Relaxed structures from a DFT study of these cases:
- a single Mo adatom on bare C54-TiSi2(001)
- a 2-atom Mo cluster on bare C54-TiSi2(001)
- a 3-atom Mo cluster on bare C54-TiSi2(001)
- a 4-atom Mo cluster on bare C54-TiSi2(001)
- a 5-atom Mo cluster on bare C54-TiSi2(001)
- a 6-atom Mo cluster on bare C54-TiSi2(001)

They can include metastable forms and reference structures, such as a clean host or a free molecule. Learned potentials proposed many of the starting structures, and made any amorphous part.

A slab (Mo6Si64Ti32, net moment 0.5 μB), relaxed in r2SCAN+rVV10 with the first 48 atoms held:
102
Lattice="12.5473 0 0 -1.763 12.492 0 0 0 25" pbc="T T F"
Si 4.962 0.254 2
Ti 2.242 0.781 2
Si 12.07 1.307 2
Si 9.447 1.816 2
Ti 6.727 2.342 2
Si 4.008 2.869 2
Si 1.384 3.377 2
Ti 11.212 3.904 2
Si 8.493 4.43 2
Si 5.869 4.938 2
Ti 3.15 5.465 2
Si 0.43 5.992 2
Si 10.354 6.5 2
Ti 7.634 7.027 2
Si 4.915 7.553 2
Si 2.292 8.062 2
Ti -0.428 8.588 2
Si 9.4 9.115 2
Si 6.776 9.623 2
Ti 4.057 10.15 2
Si 1.338 10.676 2
Si -1.286 11.184 2
Ti 8.542 11.711 2
Si 5.822 12.238 2
Ti 0 0 4.127
Si 9.828 0.527 4.127
Si 7.204 1.035 4.127
Ti 4.485 1.562 4.127
Si 1.765 2.088 4.127
Si 11.689 2.596 4.127
Ti 8.97 3.123 4.127
Si 6.25 3.65 4.127
Si 3.627 4.158 4.127
Ti 0.907 4.684 4.127
Si 10.735 5.211 4.127
Si 8.111 5.719 4.127
Ti 5.392 6.246 4.127
Si 2.673 6.773 4.127
Si 0.049 7.281 4.127
Ti 9.877 7.807 4.127
Si 7.158 8.334 4.127
Si 4.534 8.842 4.127
Ti 1.814 9.369 4.127
Si -0.905 9.896 4.127
Si 9.019 10.404 4.127
Ti 6.299 10.93 4.127
Si 3.58 11.457 4.127
Si 0.956 11.965 4.127
Si 3.513 0.57 6.234
Si 8.056 2.078 6.248
Si 0.887 8.331 6.231
Si 2.727 10.431 6.22
Ti -0.015 10.931 6.23
Ti 6.275 0.008 6.286
Si 0.933 1.008 6.303
Ti 10.765 1.547 6.329
Si 5.407 2.567 6.315
Ti 2.698 3.115 6.29
Si -0.009 3.644 6.302
Si 9.902 4.171 6.254
Ti 7.169 4.712 6.323
Si 4.454 5.252 6.338
Si 1.863 5.696 6.267
Ti -0.871 6.232 6.302
Si 8.917 6.801 6.279
Si 6.302 7.338 6.267
Ti 3.61 7.809 6.276
Si 10.823 8.776 6.327
Ti 8.084 9.37 6.256
Si 5.352 9.964 6.333
Si 9.854 11.417 6.264
Si 7.248 11.941 6.268
Si 3.168 9.152 8.315
Si 0.435 9.657 8.298
Ti 2.229 11.78 8.34
Si 11.265 0.043 8.401
Ti 8.64 0.799 8.386
Si 5.966 1.371 8.448
Ti 0.51 2.303 8.436
Si 10.275 3.057 8.364
Si 7.736 3.229 8.365
Ti 5.043 3.947 8.42
Si 2.293 4.515 8.421
Si -0.354 4.869 8.442
Ti 9.332 5.465 8.402
Si 6.58 6.204 8.371
Ti 1.362 7.075 8.378
Si 8.529 8.034 8.391
Ti 10.307 10.067 8.447
Si 7.578 10.697 8.384
Si 11.116 7.433 8.541
Ti 5.808 8.667 8.459
Si -0.554 12.1 8.453
Si 3.166 2.136 8.601
Si 4.007 6.554 8.626
Si 5.025 11.386 8.629
Mo 4.447 0.796 10.308
Mo 0.15 8.373 10.333
Mo 3.351 10.528 10.326
Mo 2.081 0.79 10.362
Mo 2.552 8.138 10.471
Mo 0.851 10.744 10.491

A slab (Mo6Si64Ti32, net moment 1.6 μB), relaxed in r2SCAN+rVV10 with the first 48 atoms held:
102
Lattice="12.5473 0 0 -1.763 12.492 0 0 0 25" pbc="T T F"
Si 4.962 0.254 2
Ti 2.242 0.781 2
Si 12.07 1.307 2
Si 9.447 1.816 2
Ti 6.727 2.342 2
Si 4.008 2.869 2
Si 1.384 3.377 2
Ti 11.212 3.904 2
Si 8.493 4.43 2
Si 5.869 4.938 2
Ti 3.15 5.465 2
Si 0.43 5.992 2
Si 10.354 6.5 2
Ti 7.634 7.027 2
Si 4.915 7.553 2
Si 2.292 8.062 2
Ti -0.428 8.588 2
Si 9.4 9.115 2
Si 6.776 9.623 2
Ti 4.057 10.15 2
Si 1.338 10.676 2
Si -1.286 11.184 2
Ti 8.542 11.711 2
Si 5.822 12.238 2
Ti 0 0 4.127
Si 9.828 0.527 4.127
Si 7.204 1.035 4.127
Ti 4.485 1.562 4.127
Si 1.765 2.088 4.127
Si 11.689 2.596 4.127
Ti 8.97 3.123 4.127
Si 6.25 3.65 4.127
Si 3.627 4.158 4.127
Ti 0.907 4.684 4.127
Si 10.735 5.211 4.127
Si 8.111 5.719 4.127
Ti 5.392 6.246 4.127
Si 2.673 6.773 4.127
Si 0.049 7.281 4.127
Ti 9.877 7.807 4.127
Si 7.158 8.334 4.127
Si 4.534 8.842 4.127
Ti 1.814 9.369 4.127
Si -0.905 9.896 4.127
Si 9.019 10.404 4.127
Ti 6.299 10.93 4.127
Si 3.58 11.457 4.127
Si 0.956 11.965 4.127
Si 9.943 4.108 6.228
Ti -0.873 6.258 6.215
Si 8.866 6.861 6.215
Si 2.727 10.445 6.249
Ti 4.505 12.482 6.23
Si 3.516 0.566 6.282
Si 0.908 1.064 6.293
Ti 10.744 1.553 6.335
Si 8.066 2.025 6.253
Si 5.425 2.542 6.309
Ti 2.713 3.135 6.285
Si -0.003 3.64 6.287
Si 4.489 5.187 6.279
Si 1.87 5.687 6.292
Si 6.323 7.234 6.341
Ti 3.617 7.815 6.346
Si 0.883 8.361 6.279
Si 10.777 8.869 6.284
Ti 8.065 9.372 6.264
Si 5.352 9.925 6.277
Ti 0.02 10.953 6.305
Si 9.858 11.451 6.303
Si 7.253 11.924 6.278
Ti 7.197 4.67 6.388
Ti 9.533 5.543 8.228
Si -0.396 4.97 8.29
Si 11.193 7.555 8.3
Si 11.286 0.141 8.421
Ti 8.526 0.668 8.434
Si 3.156 1.832 8.424
Si 7.336 2.889 8.377
Ti 4.965 3.859 8.432
Si 4.175 6.314 8.396
Ti 1.311 7.018 8.42
Ti 5.775 8.62 8.385
Si 3.057 9.332 8.368
Si 7.576 10.655 8.401
Si 4.913 11.213 8.416
Ti 2.185 11.746 8.419
Si -0.493 12.38 8.393
Si 5.749 1.088 8.487
Ti 0.375 2.403 8.471
Si 10.103 2.856 8.513
Si 8.427 8.258 8.521
Si 0.496 9.675 8.488
Ti 10.362 10.107 8.476
Si 2.322 4.263 8.567
Si 6.739 6.187 8.731
Mo 8.167 4.51 9.914
Mo 10.853 4.426 10.298
Mo 0.844 5.369 10.35
Mo 9.79 7.017 10.285
Mo -0.15 8.062 10.311
Mo 11.638 6.272 11.751

A slab (Mo6Si64Ti32, net moment 1.9 μB), relaxed in r2SCAN+rVV10 with the first 48 atoms held:
102
Lattice="12.5473 0 0 -1.763 12.492 0 0 0 25" pbc="T T F"
Si 4.962 0.254 2
Ti 2.242 0.781 2
Si 12.07 1.307 2
Si 9.447 1.816 2
Ti 6.727 2.342 2
Si 4.008 2.869 2
Si 1.384 3.377 2
Ti 11.212 3.904 2
Si 8.493 4.43 2
Si 5.869 4.938 2
Ti 3.15 5.465 2
Si 0.43 5.992 2
Si 10.354 6.5 2
Ti 7.634 7.027 2
Si 4.915 7.553 2
Si 2.292 8.062 2
Ti -0.428 8.588 2
Si 9.4 9.115 2
Si 6.776 9.623 2
Ti 4.057 10.15 2
Si 1.338 10.676 2
Si -1.286 11.184 2
Ti 8.542 11.711 2
Si 5.822 12.238 2
Ti 0 0 4.127
Si 9.828 0.527 4.127
Si 7.204 1.035 4.127
Ti 4.485 1.562 4.127
Si 1.765 2.088 4.127
Si 11.689 2.596 4.127
Ti 8.97 3.123 4.127
Si 6.25 3.65 4.127
Si 3.627 4.158 4.127
Ti 0.907 4.684 4.127
Si 10.735 5.211 4.127
Si 8.111 5.719 4.127
Ti 5.392 6.246 4.127
Si 2.673 6.773 4.127
Si 0.049 7.281 4.127
Ti 9.877 7.807 4.127
Si 7.158 8.334 4.127
Si 4.534 8.842 4.127
Ti 1.814 9.369 4.127
Si -0.905 9.896 4.127
Si 9.019 10.404 4.127
Ti 6.299 10.93 4.127
Si 3.58 11.457 4.127
Si 0.956 11.965 4.127
Si 9.945 4.07 6.225
Ti 11.662 6.244 6.224
Si 8.879 6.848 6.227
Ti 6.282 0.005 6.251
Si 3.537 0.561 6.274
Si 0.933 1.046 6.298
Ti 10.768 1.528 6.277
Si 8.054 2.07 6.298
Si 5.449 2.562 6.284
Ti 2.715 3.136 6.291
Si 0.005 3.621 6.293
Si 4.479 5.201 6.27
Si 1.853 5.69 6.297
Si 6.322 7.263 6.312
Ti 3.599 7.822 6.335
Si 0.87 8.367 6.291
Si 10.785 8.871 6.289
Ti 8.068 9.367 6.273
Si 5.353 9.927 6.277
Si 2.729 10.449 6.252
Ti 0.029 10.947 6.31
Si 9.86 11.453 6.315
Si 7.263 11.929 6.277
Ti 7.192 4.676 6.376
Ti 9.47 5.468 8.245
Si -0.462 4.93 8.304
Si 11.112 7.525 8.295
Si 11.291 0.204 8.44
Ti 8.538 0.696 8.432
Si 5.832 1.277 8.417
Si 3.218 1.811 8.392
Ti 5.004 3.878 8.409
Si 4.048 6.309 8.394
Ti 1.249 6.996 8.432
Ti 5.745 8.62 8.396
Si 3.045 9.33 8.362
Si 7.572 10.664 8.412
Si 4.948 11.203 8.409
Ti 2.248 11.774 8.421
Si -0.473 12.34 8.403
Ti 0.457 2.395 8.485
Si 10.345 2.617 8.517
Si 7.633 3.101 8.528
Si 2.317 4.326 8.548
Si 0.502 9.708 8.549
Ti 10.362 10.112 8.487
Si 6.542 6.174 8.564
Si 8.384 8.302 8.578
Mo 8.013 4.942 10.09
Mo 10.685 4.38 10.273
Mo 0.768 5.32 10.347
Mo 9.743 7.037 10.324
Mo -0.237 8.018 10.314
Mo 11.579 6.199 11.75

A slab (Mo6Si64Ti32), relaxed in r2SCAN+rVV10 with the first 48 atoms held:
102
Lattice="12.5473 0 0 -1.763 12.492 0 0 0 25" pbc="T T F"
Si 4.962 0.254 2
Ti 2.242 0.781 2
Si 12.07 1.307 2
Si 9.447 1.816 2
Ti 6.727 2.342 2
Si 4.008 2.869 2
Si 1.384 3.377 2
Ti 11.212 3.904 2
Si 8.493 4.43 2
Si 5.869 4.938 2
Ti 3.15 5.465 2
Si 0.43 5.992 2
Si 10.354 6.5 2
Ti 7.634 7.027 2
Si 4.915 7.553 2
Si 2.292 8.062 2
Ti -0.428 8.588 2
Si 9.4 9.115 2
Si 6.776 9.623 2
Ti 4.057 10.15 2
Si 1.338 10.676 2
Si -1.286 11.184 2
Ti 8.542 11.711 2
Si 5.822 12.238 2
Ti 0 0 4.127
Si 9.828 0.527 4.127
Si 7.204 1.035 4.127
Ti 4.485 1.562 4.127
Si 1.765 2.088 4.127
Si 11.689 2.596 4.127
Ti 8.97 3.123 4.127
Si 6.25 3.65 4.127
Si 3.627 4.158 4.127
Ti 0.907 4.684 4.127
Si 10.735 5.211 4.127
Si 8.111 5.719 4.127
Ti 5.392 6.246 4.127
Si 2.673 6.773 4.127
Si 0.049 7.281 4.127
Ti 9.877 7.807 4.127
Si 7.158 8.334 4.127
Si 4.534 8.842 4.127
Ti 1.814 9.369 4.127
Si -0.905 9.896 4.127
Si 9.019 10.404 4.127
Ti 6.299 10.93 4.127
Si 3.58 11.457 4.127
Si 0.956 11.965 4.127
Si 7.261 11.909 6.092
Si 0.913 1.101 6.201
Ti 10.818 1.563 6.236
Si 0.18 3.495 6.206
Si 2.693 10.429 6.238
Ti 4.476 12.477 6.202
Si 3.454 0.599 6.31
Si 8.213 1.858 6.314
Si 5.453 2.573 6.282
Ti 2.784 3.161 6.261
Si 9.873 4.158 6.291
Si 4.524 5.2 6.25
Si 1.843 5.702 6.293
Si 8.963 6.782 6.306
Si 6.331 7.252 6.29
Ti 3.597 7.826 6.286
Si 0.852 8.396 6.288
Si 10.776 8.859 6.271
Si 5.376 9.955 6.312
Ti -0.031 10.978 6.343
Ti 7.263 4.575 6.425
Ti -0.845 6.205 6.366
Ti 8.041 9.39 6.371
Si 9.783 11.521 6.449
Si 11.568 3.779 8.185
Mo 6.728 1.49 8.348
Si 4.165 6.387 8.322
Ti 2.162 11.722 8.345
Mo 9.36 2.69 8.397
Ti 5.002 3.961 8.399
Ti 1.531 7.097 8.362
Si 11.187 7.718 8.407
Ti 5.735 8.605 8.394
Si 3.067 9.309 8.358
Si 4.728 11.18 8.418
Ti 7.783 12.445 8.376
Ti 1.732 1.781 8.452
Si 2.4 4.572 8.514
Ti 9.505 5.469 8.456
Si 6.718 6.097 8.467
Si 8.506 7.939 8.484
Si 0.554 9.559 8.485
Ti 10.254 10.091 8.457
Si 4.264 1.596 8.687
Si 11.642 1.448 8.881
Si -0.375 11.661 9
Si -0.428 5.779 9.249
Si 7.788 9.995 9.28
Si 7.435 3.972 9.424
Si 3.242 3.088 10.262
Mo 6.137 11.801 10.286
Mo 5.561 0.233 10.514
Mo 8.227 1.626 10.471
Mo 5.69 2.545 10.695

A slab (Mo6Si64Ti32), relaxed in RPBE with the first 48 atoms held:
102
Lattice="12.5473 0 0 -1.763 12.492 0 0 0 25" pbc="T T F"
Si 4.962 0.254 2
Ti 2.242 0.781 2
Si 12.07 1.307 2
Si 9.447 1.816 2
Ti 6.727 2.342 2
Si 4.008 2.869 2
Si 1.384 3.377 2
Ti 11.212 3.904 2
Si 8.493 4.43 2
Si 5.869 4.938 2
Ti 3.15 5.465 2
Si 0.43 5.992 2
Si 10.354 6.5 2
Ti 7.634 7.027 2
Si 4.915 7.553 2
Si 2.292 8.062 2
Ti -0.428 8.588 2
Si 9.4 9.115 2
Si 6.776 9.623 2
Ti 4.057 10.15 2
Si 1.338 10.676 2
Si -1.286 11.184 2
Ti 8.542 11.711 2
Si 5.822 12.238 2
Ti 0 0 4.127
Si 9.828 0.527 4.127
Si 7.204 1.035 4.127
Ti 4.485 1.562 4.127
Si 1.765 2.088 4.127
Si 11.689 2.596 4.127
Ti 8.97 3.123 4.127
Si 6.25 3.65 4.127
Si 3.627 4.158 4.127
Ti 0.907 4.684 4.127
Si 10.735 5.211 4.127
Si 8.111 5.719 4.127
Ti 5.392 6.246 4.127
Si 2.673 6.773 4.127
Si 0.049 7.281 4.127
Ti 9.877 7.807 4.127
Si 7.158 8.334 4.127
Si 4.534 8.842 4.127
Ti 1.814 9.369 4.127
Si -0.905 9.896 4.127
Si 9.019 10.404 4.127
Ti 6.299 10.93 4.127
Si 3.58 11.457 4.127
Si 0.956 11.965 4.127
Ti 6.271 0.009 6.329
Si 3.511 0.567 6.268
Si 0.932 1.016 6.338
Ti 10.764 1.55 6.337
Si 8.046 2.087 6.291
Ti 2.7 3.111 6.328
Si -0.015 3.646 6.336
Si 9.911 4.161 6.299
Ti 7.17 4.708 6.33
Si 1.863 5.693 6.303
Ti -0.87 6.232 6.336
Si 8.922 6.788 6.315
Si 6.31 7.32 6.313
Ti 3.614 7.808 6.319
Si 0.883 8.33 6.266
Ti 8.084 9.369 6.291
Si 2.736 10.43 6.258
Ti -0.016 10.934 6.272
Si 9.844 11.431 6.31
Si 7.243 11.952 6.305
Si 5.41 2.571 6.355
Si 4.454 5.248 6.37
Si 10.816 8.782 6.367
Si 5.356 9.961 6.375
Si 10.29 3.004 8.434
Si 7.721 3.28 8.43
Si 6.613 6.154 8.443
Ti 1.356 7.066 8.445
Si 3.167 9.143 8.397
Si 0.426 9.656 8.372
Si 7.579 10.712 8.44
Ti 2.224 11.785 8.406
Si 11.252 0.102 8.476
Ti 8.63 0.811 8.473
Si 5.96 1.376 8.523
Ti 0.503 2.301 8.511
Ti 5.033 3.957 8.498
Si 2.284 4.499 8.494
Si -0.364 4.871 8.506
Ti 9.351 5.452 8.489
Si 8.522 8.012 8.451
Ti 5.823 8.658 8.532
Ti 10.284 10.071 8.525
Si -0.573 12.105 8.537
Si 11.12 7.444 8.599
Si 3.188 2.106 8.656
Si 4.012 6.556 8.713
Si 5.036 11.367 8.703
Mo 4.447 0.79 10.412
Mo 0.145 8.372 10.435
Mo 3.354 10.531 10.43
Mo 2.054 0.826 10.477
Mo 2.567 8.121 10.586
Mo 0.833 10.772 10.585

A slab (Mo6Si64Ti32), relaxed in PBEsol with the first 48 atoms held:
102
Lattice="12.5473 0 0 -1.763 12.492 0 0 0 25" pbc="T T F"
Si 4.962 0.254 2
Ti 2.242 0.781 2
Si 12.07 1.307 2
Si 9.447 1.816 2
Ti 6.727 2.342 2
Si 4.008 2.869 2
Si 1.384 3.377 2
Ti 11.212 3.904 2
Si 8.493 4.43 2
Si 5.869 4.938 2
Ti 3.15 5.465 2
Si 0.43 5.992 2
Si 10.354 6.5 2
Ti 7.634 7.027 2
Si 4.915 7.553 2
Si 2.292 8.062 2
Ti -0.428 8.588 2
Si 9.4 9.115 2
Si 6.776 9.623 2
Ti 4.057 10.15 2
Si 1.338 10.676 2
Si -1.286 11.184 2
Ti 8.542 11.711 2
Si 5.822 12.238 2
Ti 0 0 4.127
Si 9.828 0.527 4.127
Si 7.204 1.035 4.127
Ti 4.485 1.562 4.127
Si 1.765 2.088 4.127
Si 11.689 2.596 4.127
Ti 8.97 3.123 4.127
Si 6.25 3.65 4.127
Si 3.627 4.158 4.127
Ti 0.907 4.684 4.127
Si 10.735 5.211 4.127
Si 8.111 5.719 4.127
Ti 5.392 6.246 4.127
Si 2.673 6.773 4.127
Si 0.049 7.281 4.127
Ti 9.877 7.807 4.127
Si 7.158 8.334 4.127
Si 4.534 8.842 4.127
Ti 1.814 9.369 4.127
Si -0.905 9.896 4.127
Si 9.019 10.404 4.127
Ti 6.299 10.93 4.127
Si 3.58 11.457 4.127
Si 0.956 11.965 4.127
Si 3.516 0.575 6.232
Si 8.06 2.082 6.248
Si 0.903 8.326 6.223
Si 2.721 10.433 6.21
Ti -0.019 10.937 6.218
Ti 6.275 0.007 6.285
Si 0.923 1.015 6.287
Ti 10.765 1.548 6.309
Si 5.4 2.575 6.307
Ti 2.699 3.115 6.284
Si 0.001 3.632 6.29
Si 9.902 4.162 6.253
Ti 7.174 4.707 6.303
Si 4.462 5.249 6.33
Si 1.85 5.696 6.268
Ti -0.871 6.23 6.306
Si 8.935 6.783 6.265
Si 6.298 7.328 6.272
Ti 3.616 7.805 6.271
Si 10.809 8.788 6.316
Ti 8.084 9.369 6.267
Si 5.362 9.963 6.334
Si 9.854 11.427 6.266
Si 7.235 11.956 6.261
Si 3.182 9.153 8.298
Si 0.428 9.66 8.267
Ti 2.223 11.777 8.319
Si 11.254 0.093 8.396
Ti 8.619 0.806 8.383
Si 5.969 1.376 8.441
Ti 0.531 2.291 8.426
Si 10.296 3.015 8.358
Si 7.728 3.272 8.352
Ti 5.02 3.942 8.413
Si 2.3 4.496 8.419
Si -0.326 4.843 8.419
Ti 9.37 5.456 8.387
Si 6.599 6.153 8.365
Ti 1.35 7.077 8.372
Si 8.531 7.985 8.37
Ti 5.817 8.65 8.447
Ti 10.297 10.082 8.436
Si 7.568 10.73 8.368
Si -0.565 12.107 8.431
Si 3.211 2.058 8.529
Si 11.126 7.492 8.501
Si 3.987 6.565 8.622
Si 5.018 11.354 8.614
Mo 2.083 0.798 10.334
Mo 4.447 0.758 10.276
Mo 0.152 8.413 10.307
Mo 3.321 10.534 10.307
Mo 2.539 8.151 10.444
Mo 0.837 10.783 10.446

A slab (Mo6Si64Ti32), relaxed in RPBE with the first 48 atoms held:
102
Lattice="12.5473 0 0 -1.763 12.492 0 0 0 25" pbc="T T F"
Si 4.962 0.254 2
Ti 2.242 0.781 2
Si 12.07 1.307 2
Si 9.447 1.816 2
Ti 6.727 2.342 2
Si 4.008 2.869 2
Si 1.384 3.377 2
Ti 11.212 3.904 2
Si 8.493 4.43 2
Si 5.869 4.938 2
Ti 3.15 5.465 2
Si 0.43 5.992 2
Si 10.354 6.5 2
Ti 7.634 7.027 2
Si 4.915 7.553 2
Si 2.292 8.062 2
Ti -0.428 8.588 2
Si 9.4 9.115 2
Si 6.776 9.623 2
Ti 4.057 10.15 2
Si 1.338 10.676 2
Si -1.286 11.184 2
Ti 8.542 11.711 2
Si 5.822 12.238 2
Ti 0 0 4.127
Si 9.828 0.527 4.127
Si 7.204 1.035 4.127
Ti 4.485 1.562 4.127
Si 1.765 2.088 4.127
Si 11.689 2.596 4.127
Ti 8.97 3.123 4.127
Si 6.25 3.65 4.127
Si 3.627 4.158 4.127
Ti 0.907 4.684 4.127
Si 10.735 5.211 4.127
Si 8.111 5.719 4.127
Ti 5.392 6.246 4.127
Si 2.673 6.773 4.127
Si 0.049 7.281 4.127
Ti 9.877 7.807 4.127
Si 7.158 8.334 4.127
Si 4.534 8.842 4.127
Ti 1.814 9.369 4.127
Si -0.905 9.896 4.127
Si 9.019 10.404 4.127
Ti 6.299 10.93 4.127
Si 3.58 11.457 4.127
Si 0.956 11.965 4.127
Si 3.542 0.553 6.309
Si 0.927 1.038 6.343
Ti 10.75 1.546 6.319
Si 5.436 2.6 6.3
Ti 2.703 3.132 6.313
Si -0.003 3.633 6.342
Si 9.928 4.095 6.271
Ti 7.193 4.678 6.338
Si 4.46 5.205 6.31
Si 1.857 5.699 6.323
Ti 11.651 6.251 6.28
Si 8.892 6.829 6.27
Si 6.333 7.239 6.349
Ti 3.602 7.814 6.348
Si 0.862 8.373 6.319
Si 10.792 8.867 6.342
Ti 8.068 9.366 6.318
Si 5.358 9.892 6.306
Si 2.742 10.417 6.307
Ti 0.028 10.947 6.321
Si 9.853 11.464 6.349
Si 7.237 11.945 6.319
Ti 4.517 12.487 6.32
Si 8.032 2.109 6.35
Ti 9.466 5.482 8.342
Si 5.822 1.395 8.428
Si 3.198 1.8 8.448
Si -0.443 4.95 8.409
Si 11.155 7.539 8.413
Si 11.27 0.221 8.501
Ti 8.472 0.747 8.492
Ti 4.96 3.879 8.499
Si 4.148 6.368 8.456
Ti 1.302 7.018 8.498
Ti 5.785 8.549 8.464
Si 3.02 9.252 8.465
Si 7.576 10.703 8.48
Si 4.988 11.072 8.469
Ti 2.29 11.774 8.488
Si -0.453 12.297 8.482
Ti 0.46 2.389 8.562
Si 10.31 2.652 8.599
Si 2.317 4.357 8.558
Si 8.421 8.226 8.609
Si 0.467 9.81 8.604
Ti 10.335 10.126 8.566
Si 7.633 3.404 8.653
Si 6.723 5.944 8.68
Mo 10.73 4.366 10.416
Mo 0.887 5.35 10.437
Mo -0.07 8.067 10.408
Mo 9.754 7.083 10.46
Mo 8.281 5.046 10.564
Mo -0.853 6.254 11.847

A slab (Mo6Si64Ti32), relaxed in PBEsol with the first 48 atoms held:
102
Lattice="12.5473 0 0 -1.763 12.492 0 0 0 25" pbc="T T F"
Si 4.962 0.254 2
Ti 2.242 0.781 2
Si 12.07 1.307 2
Si 9.447 1.816 2
Ti 6.727 2.342 2
Si 4.008 2.869 2
Si 1.384 3.377 2
Ti 11.212 3.904 2
Si 8.493 4.43 2
Si 5.869 4.938 2
Ti 3.15 5.465 2
Si 0.43 5.992 2
Si 10.354 6.5 2
Ti 7.634 7.027 2
Si 4.915 7.553 2
Si 2.292 8.062 2
Ti -0.428 8.588 2
Si 9.4 9.115 2
Si 6.776 9.623 2
Ti 4.057 10.15 2
Si 1.338 10.676 2
Si -1.286 11.184 2
Ti 8.542 11.711 2
Si 5.822 12.238 2
Ti 0 0 4.127
Si 9.828 0.527 4.127
Si 7.204 1.035 4.127
Ti 4.485 1.562 4.127
Si 1.765 2.088 4.127
Si 11.689 2.596 4.127
Ti 8.97 3.123 4.127
Si 6.25 3.65 4.127
Si 3.627 4.158 4.127
Ti 0.907 4.684 4.127
Si 10.735 5.211 4.127
Si 8.111 5.719 4.127
Ti 5.392 6.246 4.127
Si 2.673 6.773 4.127
Si 0.049 7.281 4.127
Ti 9.877 7.807 4.127
Si 7.158 8.334 4.127
Si 4.534 8.842 4.127
Ti 1.814 9.369 4.127
Si -0.905 9.896 4.127
Si 9.019 10.404 4.127
Ti 6.299 10.93 4.127
Si 3.58 11.457 4.127
Si 0.956 11.965 4.127
Si 9.932 4.07 6.22
Ti 11.655 6.244 6.22
Si 8.887 6.85 6.222
Ti 6.279 0.004 6.263
Si 3.546 0.555 6.268
Si 0.921 1.044 6.296
Ti 10.763 1.53 6.275
Si 8.056 2.078 6.294
Si 5.43 2.579 6.274
Ti 2.715 3.135 6.283
Si 0.019 3.619 6.288
Si 4.485 5.203 6.267
Si 1.846 5.694 6.295
Si 6.313 7.263 6.302
Ti 3.603 7.819 6.322
Si 0.879 8.364 6.289
Si 10.779 8.874 6.281
Ti 8.07 9.368 6.27
Si 5.366 9.915 6.263
Si 2.724 10.44 6.253
Ti 0.032 10.945 6.297
Si 9.87 11.449 6.306
Si 7.246 11.936 6.269
Ti 7.192 4.681 6.354
Ti 9.479 5.477 8.219
Si -0.467 4.935 8.294
Si 11.122 7.525 8.29
Si 11.279 0.2 8.42
Ti 8.52 0.71 8.406
Si 5.818 1.326 8.389
Si 3.201 1.805 8.382
Ti 4.988 3.886 8.398
Si 4.061 6.338 8.384
Ti 1.253 6.999 8.427
Ti 5.76 8.608 8.378
Si 3.041 9.288 8.364
Si 7.585 10.679 8.395
Si 4.968 11.156 8.384
Ti 2.262 11.765 8.403
Si -0.464 12.317 8.394
Ti 0.446 2.389 8.478
Si 10.323 2.658 8.489
Si 7.646 3.162 8.526
Si 2.299 4.332 8.516
Si 8.408 8.245 8.531
Si 0.48 9.719 8.523
Ti 10.352 10.107 8.477
Si 6.59 6.15 8.551
Mo 8.119 4.994 10.131
Mo 10.688 4.398 10.27
Mo 0.782 5.326 10.325
Mo 9.752 7.035 10.315
Mo -0.204 8.018 10.298
Mo 11.615 6.212 11.722
